Relaxed structures from a DFT study of these cases:
- an O vacancy with added H near the interface of amorphous HfO2 on amorphous In2O3
- an O vacancy near the interface of amorphous HfO2 on amorphous In2O3

They can include metastable forms and reference structures, such as a clean host or a free molecule. Learned potentials proposed many of the starting structures, and made any amorphous part.

A periodic cell (HHf40In52O157, charge +3), relaxed in r2SCAN:
250
Lattice="11 0 0 0 11 0 0 0 26.2338" pbc="T T T"
O 5.877 9.453 0.156
Hf 5.421 5.563 0.272
O 9.547 7.182 0.291
Hf 7.68 8.099 0.301
O 10.953 4.554 0.417
O 1.051 0.82 0.531
O 3.733 6.544 0.511
In 9.83 0.208 0.687
O 7.738 0.792 0.73
In 1.715 5.708 0.817
O 2.697 3.688 0.973
O 2.781 9.726 1.113
In 5.73 0.348 1.369
In 0.748 2.873 1.358
In 4.273 8.327 1.497
O 3.784 1.292 1.561
O 6.327 7.261 1.629
O 8.653 9.316 1.699
O 9.88 1.985 1.885
In 10.694 8.361 1.939
In 7.924 2.926 2.046
O 5.502 4.663 2.046
O 1.521 7.388 2.158
In 2.127 0.183 2.47
O 6.103 2.042 2.594
In 4.181 3.095 2.681
O 8.227 4.844 2.879
O 1.012 4.86 2.866
O 0.162 10.247 3.028
O 1.356 2 3.247
O 5.574 10.161 3.159
In 6.437 5.954 3.432
In 7.446 9.229 3.372
O 4.223 7.513 3.466
In 10.102 5.361 3.591
O 10.071 7.488 3.794
In 10.26 1.484 3.921
In 2.323 6.506 3.866
O 8.224 2.106 4.096
O 3.487 4.527 4.166
O 7.177 7.572 4.466
O 2.631 10.589 4.499
In 6.313 1.012 4.557
O 4.341 2.012 4.628
In 1.572 3.639 4.631
O 10.436 3.477 4.731
In 4.178 9.071 4.9
O 7.856 10.523 4.922
In 0.734 9.612 5.019
O 2.196 8.103 5.348
O 6.392 5.015 5.395
In 8.27 3.603 5.588
O 9.203 5.496 5.65
O 1.294 5.606 5.582
O 10.675 0.5 5.682
In 8.946 7.527 5.666
In 4.764 3.732 5.814
In 3.176 0.891 6.134
O 6.664 2.394 6.243
O 5.056 10.685 6.154
O 1.808 2.572 6.41
O 10.323 8.935 6.475
O 4.586 7.913 6.671
In 8.952 10.584 6.663
In 10.764 4.961 6.973
In 2.619 6.762 7.039
In 6.004 6.342 7.141
O 7.545 7.906 7.169
O 4.163 5.203 7.253
O 9.633 3.141 7.431
In 0.318 1.61 7.526
O 4.182 2.345 7.463
O 1.856 10.917 7.623
In 5.977 1.385 7.903
In 5.696 9.341 7.885
O 7.375 10.771 8.089
O 1.545 5.045 8.151
O 10.038 6.469 8.256
O 10.092 0.144 8.392
In 2.959 3.64 8.545
O 7.274 5.152 8.588
O 1.664 7.738 8.603
In 0.364 9.334 8.564
O 4.695 10.965 9.033
In 8.242 7.193 9.072
O 5.948 7.659 9.122
In 8.708 3.53 9.35
O 1.496 2.191 9.361
In 2.65 0.367 9.611
O 6.633 2.383 9.628
In 0.634 6.124 9.673
O 9.556 8.875 9.68
In 8.61 10.825 9.986
O 10.424 4.429 10.059
O 4.045 4.168 10.2
In 6.034 4.488 10.173
O 1.317 10.022 10.471
O 9.349 1.825 10.643
In 5.576 0.84 10.888
O 6.665 10.022 10.894
In 0.37 2.911 11.082
O 7.916 7.319 11.184
O 3.58 7.438 11.249
In 5.68 8.011 11.17
O 7.83 4.279 11.309
O 3.593 1.115 11.367
O 0.464 7.158 11.451
O 1.688 4.694 11.599
O 5.728 5.901 11.742
In 9.689 8.282 11.785
In 2.005 8.605 11.829
In 3.653 5.421 11.94
O 9.033 10.296 12.055
In 8.295 2.605 12.422
O 6.725 1.229 12.537
O 0.979 1.618 12.748
In 7.661 5.88 12.737
O 10.247 3.674 12.912
In 0.209 5.517 12.919
In 3.052 2.259 13.028
O 4.455 3.718 13.148
In 10.535 0.057 13.214
O 5.839 8.67 13.221
In 7.188 10.272 13.19
O 0.202 9.085 13.3
O 9.499 6.811 13.406
O 3.122 9.031 13.566
O 9.269 1.566 14.017
O 7.228 3.567 14.185
O 3.972 6.098 14.178
O 1.611 3.933 14.294
O 3.638 1.028 14.617
Hf 0.14 2.665 14.624
O 6.681 6.096 14.577
O 0.79 6.487 14.7
Hf 4.555 8.072 14.7
O 8.683 9.24 14.698
In 2.246 10.441 14.748
Hf 5.399 4.364 14.802
O 0.498 0.542 15.116
Hf 10.424 8.046 15.068
O 6.879 0.359 15.156
Hf 2.405 5.538 15.5
Hf 7.923 2.227 15.574
O 9.713 3.643 15.669
O 1.187 8.87 15.74
O 6.141 8.448 15.927
O 3.602 3.916 15.993
O 3.805 9.769 16.134
Hf 4.918 0.659 16.195
O 5.892 2.623 16.24
O 9.245 6.553 16.277
Hf 7.154 6.85 16.438
O 3.342 7.175 16.378
Hf 8.057 10.083 16.451
O 9.107 0.848 16.577
O 0.925 2.375 16.706
O 5.715 5.379 16.721
O 10.07 9.457 16.886
Hf 0.026 0.645 17.285
Hf 9.396 4.752 17.272
O 1.641 5.107 17.345
Hf 2.328 8.61 17.3
O 8.045 3.243 17.454
O 6.225 10.746 17.508
O 3.696 1.145 17.679
Hf 2.595 3.209 17.659
O 7.853 8.38 17.798
Hf 6.257 3.991 17.993
O 1.536 10.454 18.049
O 0.715 7.563 18.184
O 7.655 5.63 18.258
O 4.451 3.381 18.587
O 10.583 4.448 18.826
Hf 9.922 8.629 18.781
O 8.542 10.411 18.784
O 10.295 1.471 19.049
Hf 6.645 9.67 19.09
O 1.784 1.891 19.206
Hf 1.017 5.81 19.317
Hf 2.946 0.23 19.424
O 3.135 8.701 19.414
O 2.327 4.279 19.604
O 5.933 7.896 19.626
H 2.339 8.325 19.825
O 9.242 7.083 19.872
O 6.174 4.447 20.111
O 4.929 10.421 20.109
Hf 0.311 2.923 20.192
Hf 7.207 6.365 20.246
O 10.489 9.794 20.311
Hf 9.053 0.559 20.406
O 7.27 1.734 20.589
Hf 4.22 3.599 20.564
O 3.836 1.625 20.843
O 0.744 7.375 20.753
O 7.268 10.204 21.021
O 0.308 4.878 21.192
O 1.963 10.698 21.221
O 9.667 2.423 21.333
O 8.507 5.085 21.292
Hf 4.721 8.396 21.393
Hf 5.736 0.728 21.611
O 5.564 6.619 21.655
Hf 7.544 3.434 21.835
Hf 0.901 9.062 21.83
Hf 9.959 6.485 21.878
O 1.197 2.453 21.992
O 3.31 4.667 21.968
O 7.917 7.546 21.958
O 5.501 2.795 22.209
O 2.965 8.011 22.205
O 9.387 0.069 22.366
O 10.073 8.495 22.72
O 4.273 10.777 22.681
Hf 2.554 1.03 22.833
Hf 8.12 9.523 22.807
Hf 1.4 4.416 23.032
O 5.893 8.759 23.135
O 6.595 4.772 23.194
Hf 10.284 1.719 23.322
O 0.612 6.366 23.292
O 6.8 0.201 23.477
O 8.28 2.673 23.498
Hf 6.76 6.73 23.526
Hf 4.548 4.402 23.618
O 0.883 0.516 23.8
O 3.084 2.783 23.803
O 9.132 6.208 23.881
O 1.235 8.931 23.892
O 10.831 3.584 24.008
O 4.79 6.378 24.224
Hf 2.717 7.248 24.189
O 2.635 5.188 24.43
Hf 5.033 10.255 24.56
Hf 10.513 7.774 24.75
O 8.22 8.729 24.663
O 3.209 0.396 24.836
O 9.399 0.99 25.003
O 3.566 8.894 25.004
Hf 7.482 1.704 25.128
In 9.411 4.661 25.301
O 5.52 1.095 25.535
O 5.03 3.852 25.51
O 7.017 6.402 25.556
Hf 1.778 10.124 25.569
O 1.257 7.23 25.658
In 3.59 2.256 25.866
O 7.928 3.454 26.15
O 10.832 9.476 26.154

A periodic cell (HHf40In52O157, charge +3), relaxed in r2SCAN:
250
Lattice="11 0 0 0 11 0 0 0 26.2338" pbc="T T T"
O 7.744 3.72 0.005
O 9.473 7.128 0.247
Hf 7.659 8.11 0.223
Hf 5.709 5.34 0.342
O 5.758 9.416 0.289
O 0.031 4.535 0.361
In 1.857 5.647 0.429
O 3.979 6.314 0.428
O 0.984 0.771 0.627
In 9.781 0.254 0.661
O 7.659 0.924 0.766
O 2.704 3.653 1.009
O 2.745 9.611 1.129
In 4.228 8.166 1.333
In 5.669 0.296 1.444
In 0.728 2.901 1.464
O 3.721 1.23 1.636
O 6.553 7.033 1.571
O 8.614 9.363 1.616
O 9.846 2.007 1.949
In 10.728 8.269 1.877
O 1.549 7.155 1.962
In 7.855 2.863 2.108
O 5.588 4.523 2.14
In 2.066 0.115 2.486
O 6.053 1.957 2.693
In 4.163 3.026 2.738
O 0.925 4.683 2.92
O 0.202 10.076 3.049
O 8.163 4.687 3.193
O 1.297 1.92 3.333
O 4.306 7.41 3.336
In 7.512 9.261 3.333
O 5.601 10.148 3.272
In 6.305 6.013 3.474
In 10.104 5.329 3.64
In 2.341 6.382 3.717
O 10.014 7.433 3.694
In 10.226 1.484 4.012
O 8.197 2.013 4.138
O 3.468 4.506 4.154
O 7.123 7.633 4.441
O 2.66 10.553 4.53
In 6.304 0.945 4.652
O 4.305 2.012 4.692
In 1.567 3.572 4.672
In 4.239 9.028 4.798
O 10.386 3.452 4.932
In 0.777 9.559 5.031
O 7.921 10.461 4.953
O 2.251 8.01 5.163
In 8.115 3.736 5.373
O 6.311 5.089 5.425
O 1.267 5.589 5.524
In 8.895 7.572 5.584
O 10.725 0.463 5.732
O 9.182 5.552 5.702
In 4.748 3.721 5.856
O 5.084 10.686 6.138
In 3.2 0.862 6.177
O 6.655 2.462 6.259
O 1.842 2.569 6.47
O 10.351 8.865 6.462
O 4.588 7.934 6.623
In 9.003 10.55 6.697
In 10.768 4.856 6.88
In 2.609 6.734 6.904
O 4.115 5.218 7.228
In 5.964 6.37 7.216
O 7.577 7.935 7.158
O 4.207 2.341 7.518
In 0.34 1.628 7.606
O 9.816 3.154 7.715
O 1.895 10.928 7.675
In 5.705 9.422 7.831
In 6.052 1.485 7.999
O 1.502 5.026 8.13
O 7.418 10.836 8.08
O 10.13 0.125 8.438
O 1.583 7.718 8.417
In 2.952 3.653 8.549
O 9.835 6.005 8.515
O 7.211 5.212 8.639
In 0.458 9.421 8.577
In 8.213 7.271 9.07
O 5.957 7.76 9.082
O 4.743 10.983 9.059
O 1.543 2.18 9.431
In 9.06 4.024 9.479
In 0.645 6.218 9.58
O 9.673 8.807 9.645
In 2.743 0.39 9.663
O 6.546 2.357 9.799
In 8.658 10.919 10.01
O 4.065 4.323 10.12
In 6.096 4.408 10.234
O 1.432 9.979 10.458
O 10.756 4.593 10.617
O 9.448 1.936 10.678
O 6.766 10.116 10.875
In 5.584 0.871 11.007
In 5.747 8.062 11.121
In 0.454 2.704 11.223
O 7.959 7.399 11.187
O 3.656 7.45 11.221
O 7.965 4.355 11.335
O 3.6 1.135 11.462
O 0.652 7.088 11.462
O 5.81 5.935 11.708
In 9.816 8.266 11.734
In 3.737 5.431 11.911
In 2.094 8.602 11.862
O 9.152 10.284 12.016
O 1.996 4.208 12.081
In 8.396 2.653 12.472
O 6.841 1.27 12.601
In 0.24 5.392 12.792
In 7.677 5.968 12.769
O 1.009 1.452 12.934
In 3.039 2.465 13.051
O 10.341 3.562 13.075
O 4.707 3.682 13.052
O 5.914 8.781 13.117
In 7.308 10.32 13.19
O 9.57 6.803 13.329
O 0.288 9.007 13.335
In 10.457 10.933 13.446
O 3.194 9.002 13.586
O 3.9 6.067 14.049
O 9.269 1.541 14.138
O 7.384 3.736 14.249
O 6.446 6.332 14.498
O 3.652 1.153 14.64
Hf 4.742 7.987 14.567
In 2.326 10.508 14.634
O 1.645 3.812 14.672
Hf 5.479 4.418 14.722
O 0.798 6.373 14.66
O 8.863 9.402 14.696
Hf 0.161 2.583 14.781
Hf 10.462 7.924 15.05
O 0.525 0.386 15.247
O 6.904 0.38 15.201
Hf 2.479 5.595 15.496
Hf 8.021 2.327 15.672
O 9.8 3.668 15.799
O 3.773 3.963 15.831
O 6.256 8.577 15.821
O 1.214 8.707 15.88
O 9.024 6.547 15.993
O 3.905 9.874 16.028
Hf 5.017 0.695 16.14
O 5.993 2.63 16.274
O 3.552 7.223 16.258
Hf 7.106 6.909 16.489
Hf 8.036 10.102 16.488
O 9.08 0.862 16.702
O 5.809 5.354 16.679
O 0.956 2.182 16.853
O 10.076 9.491 17.042
Hf 2.627 8.756 17.175
Hf 10.991 0.42 17.312
Hf 2.723 3.065 17.311
Hf 9.482 4.942 17.34
O 8.142 3.298 17.545
O 1.977 5.056 17.466
O 3.663 1.206 17.592
O 6.161 10.716 17.578
O 7.849 8.415 17.751
Hf 6.328 4.006 17.984
O 10.626 6.772 18.017
O 1.648 10.444 18.114
O 7.708 5.672 18.297
O 4.407 3.564 18.435
O 10.77 4.284 18.711
H 3.564 5.539 18.78
O 2.319 7.66 18.852
Hf 9.798 8.533 18.881
O 8.342 10.385 18.93
O 5.741 7.558 19.023
O 10.528 1.346 19.129
Hf 6.465 9.484 19.073
Hf 1.054 5.972 19.197
Hf 2.968 0.345 19.419
O 2.228 2.578 19.491
O 4.191 9.66 19.455
O 3.38 5.584 19.736
O 6.146 4.363 20.106
O 8.613 7.542 20.077
Hf 0.274 2.951 20.169
Hf 3.907 7.679 20.229
O 10.474 9.92 20.242
Hf 7 6.371 20.27
Hf 9.054 0.601 20.361
O 4.4 1.402 20.379
Hf 4.172 3.473 20.425
O 0.18 7.48 20.466
O 7.273 1.716 20.686
O 0.564 4.878 20.982
O 6.742 10.066 21.07
O 8.507 5.138 21.178
O 1.919 10.857 21.18
O 9.591 2.525 21.292
O 5.37 6.92 21.391
Hf 0.797 9.124 21.64
Hf 5.78 0.765 21.791
Hf 7.477 3.503 21.777
O 2.659 8.046 21.768
O 3.146 4.351 21.915
Hf 9.756 6.62 21.873
O 1.057 2.413 22.07
O 5.369 2.81 22.217
O 7.751 7.484 22.231
O 9.176 0.125 22.322
O 9.954 8.576 22.622
O 4.19 0.001 22.776
Hf 7.958 9.512 22.899
Hf 2.324 1.001 23.004
Hf 1.271 4.423 22.953
O 6.388 4.887 22.975
O 0.677 6.487 22.974
Hf 10.118 1.795 23.312
Hf 6.223 6.87 23.392
O 8.112 2.781 23.508
Hf 4.396 4.304 23.547
O 6.761 0.325 23.605
O 4.333 6.378 23.717
O 6.062 8.885 23.657
O 1.147 9.079 23.713
Hf 2.499 7.308 23.846
O 0.651 0.578 23.927
O 2.968 2.728 23.904
O 10.655 3.689 23.914
O 9.365 6.28 23.935
O 2.396 5.199 24.44
Hf 4.921 10.278 24.597
Hf 10.408 7.931 24.675
O 8.516 9.019 24.784
O 3.466 8.839 24.869
O 3.037 0.359 24.955
O 9.27 1.197 25.069
Hf 7.338 1.839 25.169
O 6.817 6.557 25.323
O 5.036 3.817 25.415
In 9.409 4.782 25.38
O 1.238 7.383 25.509
O 5.414 1.09 25.629
Hf 1.724 9.985 25.624
In 3.524 2.21 25.928
O 10.799 9.466 26.227

A periodic cell (HHf40In52O157, net moment 1 μB), relaxed in r2SCAN:
250
Lattice="11 0 0 0 11 0 0 0 26.2338" pbc="T T T"
O 9.524 7.114 0.245
Hf 7.726 8.106 0.228
O 5.837 9.446 0.235
Hf 5.581 5.478 0.343
O 0.027 4.545 0.37
O 3.892 6.447 0.507
In 9.834 0.227 0.643
O 1.046 0.805 0.574
In 1.811 5.692 0.608
O 7.731 0.851 0.726
O 2.733 3.672 0.985
O 2.796 9.661 1.111
In 5.736 0.326 1.394
In 0.767 2.901 1.423
In 4.323 8.278 1.442
O 3.785 1.259 1.589
O 6.486 7.152 1.607
O 8.663 9.316 1.658
O 9.89 1.99 1.891
In 10.731 8.323 1.916
In 7.924 2.896 2.061
O 5.585 4.59 2.107
O 1.532 7.256 2.073
In 2.124 0.142 2.46
O 6.108 2.004 2.624
In 4.192 3.056 2.708
O 1.01 4.755 2.874
O 8.269 4.796 2.915
O 0.195 10.182 3.048
O 5.616 10.139 3.202
O 1.365 1.951 3.283
O 4.272 7.473 3.404
In 7.503 9.207 3.353
In 6.501 5.936 3.459
In 10.144 5.333 3.613
In 2.361 6.439 3.798
O 10.062 7.461 3.755
In 10.267 1.447 3.927
O 8.233 2.064 4.104
O 3.502 4.504 4.17
O 7.18 7.58 4.485
O 2.675 10.559 4.495
In 6.335 0.965 4.583
O 4.356 1.992 4.65
In 1.579 3.603 4.656
O 10.437 3.432 4.773
In 4.23 9.039 4.853
O 7.908 10.485 4.923
In 0.781 9.588 5.031
O 2.237 8.049 5.275
O 6.42 4.996 5.413
In 8.296 3.576 5.591
O 1.283 5.589 5.557
O 10.707 0.475 5.691
O 9.218 5.49 5.653
In 8.965 7.522 5.662
In 4.793 3.709 5.827
In 3.201 0.859 6.143
O 5.09 10.669 6.159
O 6.683 2.376 6.255
O 1.84 2.554 6.433
O 10.362 8.904 6.48
O 4.606 7.897 6.642
In 8.982 10.556 6.675
In 10.768 4.949 6.985
In 2.627 6.74 6.997
In 6.016 6.33 7.148
O 4.173 5.187 7.246
O 7.568 7.896 7.177
O 9.637 3.127 7.445
In 0.329 1.599 7.529
O 4.206 2.325 7.48
O 1.876 10.897 7.621
In 6 1.371 7.924
In 5.707 9.329 7.874
O 1.557 5.026 8.139
O 7.397 10.758 8.099
O 10.059 6.457 8.275
O 10.116 0.128 8.402
In 2.969 3.621 8.543
O 7.285 5.144 8.604
O 1.689 7.711 8.577
In 0.386 9.309 8.565
O 4.702 10.947 9.044
In 8.259 7.183 9.078
O 5.945 7.646 9.115
O 1.5 2.179 9.368
In 8.709 3.526 9.358
In 2.661 0.362 9.615
O 6.622 2.378 9.657
In 0.673 6.1 9.683
O 9.567 8.866 9.678
In 8.622 10.823 9.988
O 10.435 4.415 10.054
O 4.04 4.191 10.195
In 6.033 4.483 10.186
O 1.332 10.005 10.451
O 9.337 1.832 10.648
In 5.569 0.826 10.906
O 6.666 10.012 10.897
In 0.362 2.893 11.088
O 7.92 7.324 11.185
In 5.67 8.017 11.161
O 7.824 4.28 11.333
O 3.569 7.444 11.257
O 3.586 1.132 11.379
O 0.47 7.153 11.449
O 1.683 4.709 11.577
O 5.728 5.913 11.736
In 9.696 8.288 11.782
In 1.996 8.619 11.846
In 3.653 5.429 11.951
O 9.041 10.31 12.046
In 8.276 2.595 12.435
O 6.718 1.203 12.559
In 7.654 5.895 12.745
O 0.959 1.605 12.754
O 10.234 3.691 12.905
In 0.22 5.525 12.929
In 3.038 2.278 13.048
O 4.474 3.72 13.13
O 5.838 8.657 13.208
In 7.197 10.25 13.198
In 10.498 0.022 13.304
O 0.188 9.063 13.27
O 9.498 6.811 13.403
O 3.125 9.104 13.543
O 9.258 1.573 14.026
O 7.214 3.507 14.204
O 1.629 3.935 14.243
O 3.96 6.106 14.165
O 3.653 1.062 14.637
Hf 0.127 2.689 14.595
O 6.686 6.046 14.593
O 8.708 9.309 14.65
Hf 4.525 8.114 14.701
Hf 5.41 4.326 14.809
O 0.757 6.418 14.775
In 2.242 10.483 14.784
O 0.501 0.599 15.147
Hf 10.405 8.031 15.086
O 6.874 0.349 15.2
Hf 2.443 5.521 15.508
Hf 7.937 2.206 15.617
O 1.165 8.877 15.644
O 9.69 3.64 15.672
O 3.603 3.866 15.945
O 6.16 8.45 15.872
O 3.834 9.777 16.075
Hf 4.927 0.619 16.208
O 5.904 2.605 16.281
O 9.178 6.521 16.253
O 3.337 7.212 16.325
Hf 7.109 6.838 16.47
Hf 8.081 10.061 16.467
O 9.143 0.815 16.588
O 0.919 2.52 16.631
O 5.691 5.347 16.729
O 10.014 9.287 16.847
Hf 9.386 4.76 17.286
Hf 2.217 8.556 17.286
Hf 0.084 0.843 17.369
O 1.864 5.135 17.432
O 8.058 3.223 17.484
O 6.212 10.715 17.575
O 3.689 1.141 17.682
Hf 2.616 3.166 17.658
O 7.845 8.367 17.762
O 1.46 10.469 17.833
Hf 6.264 3.977 18.007
O 0.658 7.465 18.093
O 7.65 5.601 18.269
O 4.436 3.429 18.572
O 10.661 4.516 18.766
Hf 9.933 8.607 18.79
O 8.537 10.365 18.784
O 10.099 1.598 19.031
O 1.543 1.722 19.001
O 2.979 9.011 19.137
Hf 6.645 9.572 19.093
O 5.826 7.733 19.22
Hf 2.873 0.125 19.35
Hf 1.207 5.84 19.359
O 2.217 3.99 19.646
H 3.149 6.539 19.673
O 9.017 7.228 19.903
Hf 0.261 2.949 20.144
O 6.134 4.434 20.124
Hf 7.118 6.377 20.241
O 10.528 9.892 20.233
O 4.883 10.175 20.195
Hf 8.981 0.57 20.407
Hf 4.147 8.061 20.54
O 7.2 1.729 20.583
Hf 4.172 3.539 20.554
O 0.499 7.401 20.613
O 3.848 1.552 20.651
O 7.27 10.185 21.016
O 0.304 4.898 21.164
O 8.465 5.085 21.24
O 1.929 10.753 21.22
O 9.607 2.462 21.336
O 5.451 6.812 21.467
Hf 5.683 0.634 21.587
Hf 0.851 9.079 21.714
Hf 7.459 3.445 21.804
Hf 9.899 6.501 21.827
O 3.252 4.656 21.946
O 1.157 2.456 21.954
O 7.816 7.527 22.015
O 2.799 8.082 22.009
O 5.397 2.757 22.187
O 9.348 0.096 22.364
O 10.021 8.498 22.62
O 4.237 10.929 22.775
Hf 2.461 1.03 22.866
Hf 8.079 9.524 22.873
Hf 1.351 4.423 23.001
O 6.437 4.81 23.071
O 0.703 6.452 23.154
Hf 10.22 1.768 23.297
Hf 6.448 6.815 23.386
O 6.786 0.298 23.456
O 8.206 2.764 23.503
Hf 4.451 4.372 23.61
O 6.146 8.846 23.577
O 0.803 0.595 23.84
O 3.006 2.795 23.814
O 1.161 9.029 23.806
O 9.278 6.243 23.882
O 4.547 6.422 23.935
O 10.775 3.639 23.965
Hf 2.617 7.286 23.989
O 2.522 5.201 24.474
Hf 5.021 10.27 24.565
Hf 10.482 7.851 24.68
O 8.569 8.966 24.781
O 3.128 0.411 24.902
O 3.523 8.891 24.895
O 9.352 1.097 25.012
Hf 7.434 1.777 25.119
In 9.427 4.738 25.335
O 6.896 6.529 25.388
O 5.026 3.867 25.491
O 5.498 1.105 25.564
O 1.284 7.337 25.589
Hf 1.782 10.06 25.584
In 3.565 2.234 25.885
O 7.86 3.576 26.168
O 10.865 9.466 26.23

A periodic cell (HHf40In52O157, charge -1), relaxed in r2SCAN:
250
Lattice="11 0 0 0 11 0 0 0 26.2338" pbc="T T T"
O 5.901 9.442 0.14
O 9.531 7.101 0.205
Hf 7.715 8.112 0.195
O 0.04 4.554 0.349
Hf 5.588 5.483 0.332
In 1.845 5.69 0.544
O 3.92 6.471 0.529
O 1.026 0.807 0.582
In 9.834 0.229 0.674
O 7.724 0.85 0.728
O 2.724 3.668 0.982
O 2.812 9.637 1.099
In 5.727 0.309 1.363
In 0.746 2.909 1.425
In 4.397 8.305 1.517
O 3.781 1.257 1.583
O 6.473 7.15 1.575
O 8.655 9.305 1.624
O 9.845 2.02 1.93
In 10.728 8.292 1.875
O 1.52 7.21 2.032
In 7.875 2.949 2.083
O 5.629 4.528 2.076
In 2.105 0.129 2.445
O 6.123 1.917 2.668
In 4.212 3.032 2.701
O 0.968 4.716 2.883
O 8.231 4.872 2.867
O 5.437 9.877 2.953
O 0.195 10.138 2.988
O 1.318 1.932 3.284
In 7.433 9.252 3.286
O 4.308 7.333 3.443
In 6.402 5.966 3.462
In 10.104 5.33 3.588
In 2.355 6.41 3.748
O 10.076 7.454 3.727
In 10.215 1.542 3.977
O 3.514 4.483 4.133
O 8.205 2.228 4.189
O 7.135 7.63 4.434
O 2.648 10.572 4.486
In 1.61 3.579 4.625
In 6.356 1.067 4.68
O 4.364 2.008 4.671
In 4.201 9.015 4.813
O 7.868 10.555 4.835
O 10.463 3.496 4.889
In 0.74 9.581 4.979
O 2.218 8.056 5.198
O 6.393 5.03 5.43
O 1.354 5.589 5.531
In 8.908 7.575 5.569
O 10.656 0.483 5.683
In 8.237 3.67 5.727
O 9.205 5.555 5.652
In 4.763 3.728 5.852
In 3.197 0.853 6.144
O 5.081 10.65 6.082
O 6.657 2.428 6.366
O 1.831 2.556 6.422
O 10.324 8.905 6.456
O 4.564 7.914 6.646
In 8.93 10.553 6.651
In 10.818 4.925 6.848
In 2.631 6.759 6.928
O 7.554 7.935 7.135
O 4.129 5.205 7.233
In 5.974 6.355 7.184
In 0.295 1.637 7.524
O 4.173 2.326 7.508
O 9.676 3.211 7.548
O 1.854 10.932 7.63
In 5.66 9.388 7.845
In 5.987 1.445 8.06
O 1.498 5.027 8.139
O 7.373 10.798 8.104
O 10.081 0.157 8.387
O 1.561 7.726 8.422
O 9.83 6.059 8.45
In 0.408 9.427 8.522
In 2.943 3.649 8.559
O 7.211 5.164 8.618
In 8.191 7.29 9.059
O 5.945 7.713 9.097
O 4.672 10.943 9.061
O 1.463 2.199 9.369
In 8.994 4.029 9.422
In 2.662 0.405 9.627
In 0.622 6.224 9.58
O 9.626 8.835 9.629
O 6.448 2.328 9.858
In 8.622 10.91 9.984
O 4.032 4.353 10.131
In 6.053 4.41 10.222
O 1.371 9.983 10.421
O 10.668 4.599 10.533
O 9.369 1.962 10.601
O 6.64 10.031 10.925
In 5.486 0.811 11.033
In 0.38 2.74 11.162
O 3.584 7.44 11.243
O 7.941 7.382 11.178
In 5.673 8.03 11.156
O 7.902 4.34 11.327
O 3.507 1.188 11.424
O 0.609 7.088 11.456
O 5.772 5.923 11.723
In 9.775 8.275 11.728
O 1.931 4.265 11.948
In 2.036 8.64 11.857
In 3.708 5.439 11.965
O 9.085 10.307 11.983
In 8.296 2.604 12.418
O 6.767 1.189 12.595
In 7.67 5.952 12.742
In 0.235 5.414 12.813
O 0.915 1.494 12.855
O 10.237 3.616 13.01
In 2.948 2.464 13.052
O 4.585 3.715 13.132
O 5.866 8.628 13.215
O 0.216 9.028 13.236
In 7.229 10.226 13.166
O 9.544 6.8 13.351
In 10.411 10.934 13.439
O 3.17 9.134 13.534
O 9.211 1.53 14.053
O 7.249 3.503 14.218
O 3.968 6.115 14.16
O 1.611 3.853 14.45
O 3.633 1.129 14.628
O 6.713 6.045 14.597
O 8.778 9.36 14.6
Hf 0.105 2.624 14.659
O 0.793 6.388 14.679
Hf 4.543 8.123 14.71
In 2.255 10.529 14.742
Hf 5.448 4.318 14.813
Hf 10.454 7.969 15.045
O 6.859 0.32 15.209
O 0.476 0.542 15.233
Hf 2.452 5.511 15.501
Hf 7.926 2.182 15.626
O 1.19 8.863 15.601
O 9.669 3.587 15.721
O 6.209 8.454 15.861
O 3.645 3.883 15.971
O 3.844 9.787 16.045
Hf 4.918 0.631 16.176
O 9.195 6.489 16.239
O 5.905 2.599 16.279
O 3.362 7.212 16.33
Hf 7.13 6.824 16.474
Hf 8.081 10.036 16.451
O 9.127 0.786 16.606
O 0.894 2.479 16.71
O 5.71 5.356 16.742
O 10.018 9.244 16.823
Hf 9.382 4.731 17.303
Hf 2.223 8.556 17.264
Hf 0.068 0.799 17.405
O 1.859 5.126 17.421
O 8.044 3.198 17.519
Hf 2.62 3.152 17.644
O 6.202 10.709 17.577
O 3.676 1.133 17.667
O 7.859 8.352 17.764
O 1.46 10.441 17.851
Hf 6.26 3.969 18.011
O 0.673 7.455 18.073
O 7.663 5.59 18.274
O 4.439 3.405 18.576
O 10.664 4.51 18.777
Hf 9.942 8.594 18.773
O 8.55 10.353 18.776
O 10.087 1.606 19.043
O 1.549 1.69 19.047
O 3.006 8.995 19.113
Hf 6.653 9.569 19.081
O 5.838 7.726 19.209
Hf 2.885 0.115 19.345
Hf 1.218 5.831 19.343
O 2.221 3.979 19.634
H 3.159 6.521 19.663
O 9.033 7.213 19.892
Hf 0.269 2.939 20.147
O 6.133 4.428 20.122
Hf 7.126 6.37 20.231
O 10.539 9.89 20.214
O 4.892 10.156 20.204
Hf 8.98 0.568 20.408
Hf 4.16 8.051 20.523
O 3.873 1.541 20.633
O 7.202 1.729 20.583
Hf 4.173 3.53 20.551
O 0.509 7.393 20.592
O 7.279 10.19 21.001
O 0.316 4.891 21.167
O 8.47 5.075 21.23
O 1.942 10.744 21.221
O 9.61 2.458 21.345
O 5.453 6.79 21.452
Hf 5.684 0.628 21.581
Hf 0.857 9.074 21.692
Hf 7.464 3.439 21.802
Hf 9.907 6.491 21.81
O 3.248 4.65 21.946
O 1.164 2.454 21.958
O 7.818 7.52 21.991
O 2.805 8.072 21.985
O 5.394 2.756 22.188
O 9.353 0.091 22.362
O 10.025 8.492 22.593
O 4.236 10.945 22.77
Hf 2.451 1.021 22.873
Hf 8.078 9.519 22.852
Hf 1.349 4.416 23.003
O 6.442 4.804 23.064
O 0.707 6.453 23.148
Hf 10.213 1.767 23.308
Hf 6.451 6.811 23.367
O 6.789 0.288 23.451
O 8.199 2.752 23.502
O 6.136 8.841 23.524
Hf 4.458 4.364 23.602
O 0.795 0.599 23.844
O 3.001 2.793 23.815
O 1.167 9.037 23.774
O 9.281 6.241 23.855
O 4.551 6.415 23.924
O 10.768 3.643 23.962
Hf 2.626 7.291 23.959
O 2.519 5.207 24.482
Hf 5.031 10.263 24.549
Hf 10.487 7.856 24.651
O 8.569 8.951 24.747
O 3.12 0.4 24.906
O 3.53 8.89 24.854
O 9.355 1.1 25.028
Hf 7.436 1.778 25.128
In 9.419 4.769 25.346
O 6.908 6.513 25.364
O 5.017 3.871 25.484
O 5.49 1.113 25.554
O 1.304 7.373 25.565
Hf 1.79 10.025 25.586
In 3.552 2.231 25.88
O 7.856 3.581 26.165
O 10.858 9.467 26.199
